Relaxed crystal structures

Rh2WO6 (P42/mnm), relaxed in r2SCAN+rVV10:
{"group": "P4_2/mnm", "cell": {"a": 4.606, "c": 9.085}, "sites": [["Rh", "4e", 0, 0, 0.3317], ["W", "2a", 0, 0, 0], ["O", "4f", 0.3002, 0.3002, 0], ["O", "8j", 0.3039, 0.3039, 0.3437]]}

Ga3RhO6 (R3), relaxed in HSEsol:
{"group": "R3", "cell": {"a": 4.988, "c": 13.396}, "sites": [["Rh", "3a", 0, 0, 0.351], ["Ga", "3a", 0, 0, 0.1453], ["Ga", "3a", 0, 0, 0.6526], ["Ga", "3a", 0, 0, 0.8597], ["O", "9b", 0.3071, -0.0029, 0.2548], ["O", "9b", 0.6981, -0.0056, 0.7569]]}

Al3RhO6 (P21/c), relaxed in r2SCAN+rVV10:
{"group": "P2_1/a", "cell": {"a": 11.997, "b": 5.978, "c": 5.658, "beta": 103.11}, "sites": [["Rh", "4e", 0.0907, 0.8733, 0.172], ["Al", "4e", 0.0944, 0.3774, 0.1817], ["Al", "4e", 0.8388, 0.8741, 0.3016], ["Al", "4e", 0.8405, 0.3722, 0.297], ["O", "4e", 0.9126, 0.8593, 0.6066], ["O", "4e", 0.9092, 0.3892, 0.6051], ["O", "4e", 0.917, 0.859, 0.0645], ["O", "4e", 0.9242, 0.3893, 0.0712], ["O", "4e", 0.2373, 0.3776, 0.7476], ["O", "4e", 0.2414, 0.8762, 0.7549]]}

Sc3RhO6 (Ia-3), relaxed in r2SCAN+rVV10:
{"group": "Ia-3", "cell": {"a": 9.735}, "sites": [["Rh", "8b", 0.25, 0.25, 0.25], ["Sc", "24d", 0.4629, 0, 0.25], ["O", "48e", 0.3905, 0.1552, 0.3802]]}

Al3RhO6 (R-3), relaxed in r2SCAN+rVV10:
{"group": "R-3", "cell": {"a": 8.187, "c": 9.626}, "sites": [["Al", "18f", 0.0376, 0.2616, 0.2057], ["Rh", "3a", 0, 0, 0], ["Rh", "3b", 0, 0, 0.5], ["O", "18f", 0.0094, 0.2198, 0.3952], ["O", "18f", 0.023, 0.1884, 0.8599]]}

Lu3RhO6 (Ia-3), relaxed in r2SCAN+rVV10:
{"group": "Ia-3", "cell": {"a": 10.157}, "sites": [["Rh", "8b", 0.25, 0.25, 0.25], ["Lu", "24d", 0.4637, 0, 0.25], ["O", "48e", 0.3868, 0.158, 0.3774]]}
